Relaxed structures: Pm-3m TiTc(100) on Im-3m Mo(100)

1 cell of TiTc(100) on 1 of Mo(100), with [001] along [001]; the film is strained by +2.0% and +2.0% in the plane and −1.2% along its normal. The learned potential PET-MAD placed the film on the substrate, for up to three pairs of terminations. DFT then relaxed up to 6 Å on each side of the interface, with the rest of the substrate held and the rest of the film rigid, and the same atoms of each slab alone.

The interface (8 Mo, 4 Tc and 4 Ti atoms), relaxed in r2SCAN+rVV10:
16
Lattice="3.1488 0 0 0 3.1488 0 0 0 36" pbc="T T F"
Mo 1.584 1.579 6.578
Mo 0.003 0 7.931
Mo 1.577 1.576 9.591
Mo 0 0 11.124
Mo 1.575 1.574 12.694
Mo 3.148 0 14.272
Mo 1.573 1.574 15.815
Mo 3.147 0 17.423
Tc 1.571 1.574 18.896
Ti 3.145 0 20.518
Tc 1.567 1.574 21.974
Ti 3.139 3.148 23.521
Tc 1.566 1.573 25.061
Ti 3.143 0.001 26.529
Tc 1.57 1.573 28.173
Ti 3.146 3.145 29.427

The strained slab of Pm-3m TiTc(100) alone (4 Tc and 4 Ti atoms), relaxed in r2SCAN+rVV10:
8
Lattice="3.1488 0 0 0 3.1488 0 0 0 24" pbc="T T F"
Tc 1.55 1.574 6.872
Ti 3.128 3.146 8.19
Tc 1.555 1.571 9.709
Ti 3.131 3.144 11.232
Tc 1.559 1.57 12.764
Ti 3.136 3.146 14.232
Tc 1.563 1.569 15.875
Ti 3.139 3.142 17.129
